Relaxed point defects in GaN (F-43m)

Each is one defect in a periodic cell, named by the atoms that it adds and removes. Nearby atoms may have rearranged, and its site needn't be the most stable one. Unless it was free, the lattice is the bulk crystal's, which may come from another functional.

One N vacancy (Ga36N35, net moment 0.4 μB), relaxed in r2SCAN:
71
Lattice="0 -4.4978 8.9956 8.9956 0 4.4978 -13.4934 13.4934 -13.4934" pbc="T T T"
N -7.869 12.37 -10.119
Ga -11.24 11.244 -8.997
N -12.369 10.122 -7.874
N -7.872 10.121 -7.872
N -5.609 12.381 -7.869
Ga -11.247 8.998 -6.749
Ga -6.746 8.995 -6.746
Ga -4.493 11.241 -6.747
N -5.624 5.622 -5.62
N -7.872 7.874 -5.621
N -10.132 10.118 -5.609
N -5.621 10.121 -5.625
Ga -6.747 6.749 -4.498
Ga -8.992 8.996 -4.493
Ga -4.498 8.996 -4.5
N -7.873 5.625 -3.374
N -3.373 5.622 -3.373
N -10.124 7.876 -3.374
N -5.62 7.872 -3.373
N -1.124 7.871 -3.372
Ga -6.749 4.5 -2.251
Ga -2.248 4.497 -2.248
Ga -8.995 6.748 -2.245
Ga 0.001 6.747 -2.245
Ga -4.501 6.75 -2.247
Ga -6.744 8.992 -2.249
N -1.118 1.129 -1.119
N -3.374 3.372 -1.126
N 1.12 3.368 -1.118
N -5.622 5.621 -1.124
N -1.126 5.623 -1.123
N -3.372 7.883 -1.111
Ga 0.012 0.023 0.012
Ga -2.254 2.249 -0.001
Ga 2.226 2.237 0.012
Ga -4.498 4.494 0.001
Ga -0.001 4.503 0
Ga -6.743 6.75 -0.003
Ga -2.248 6.744 0.004
N -5.625 3.372 1.123
N -1.119 3.367 1.12
N 3.361 3.36 1.126
N -3.371 5.618 1.124
Ga -2.252 0.002 2.247
Ga 2.237 0.012 2.237
Ga -4.5 2.249 2.248
Ga 0.012 2.237 2.226
Ga 4.5 2.245 2.249
Ga -2.249 4.495 2.252
N 1.124 -1.12 3.368
N -1.111 1.123 3.361
N 3.368 1.125 3.369
N -3.373 3.371 3.372
N 1.126 3.36 3.361
N -1.123 5.621 3.372
Ga 0.004 0 4.5
Ga 4.497 -0.004 4.498
Ga 2.249 2.244 4.501
Ga -2.247 2.252 4.494
Ga -0.003 4.494 4.495
N -1.123 -1.123 5.621
N 3.372 -1.126 5.624
N 1.124 1.122 5.627
N 5.619 1.125 5.621
Ga 0 -2.248 6.741
Ga 2.252 0 6.749
Ga 4.495 -2.246 6.75
N 5.623 -1.124 7.872
Ga 6.75 -2.249 8.995
Ga 4.494 -0.002 8.992
N 5.627 -3.373 10.122
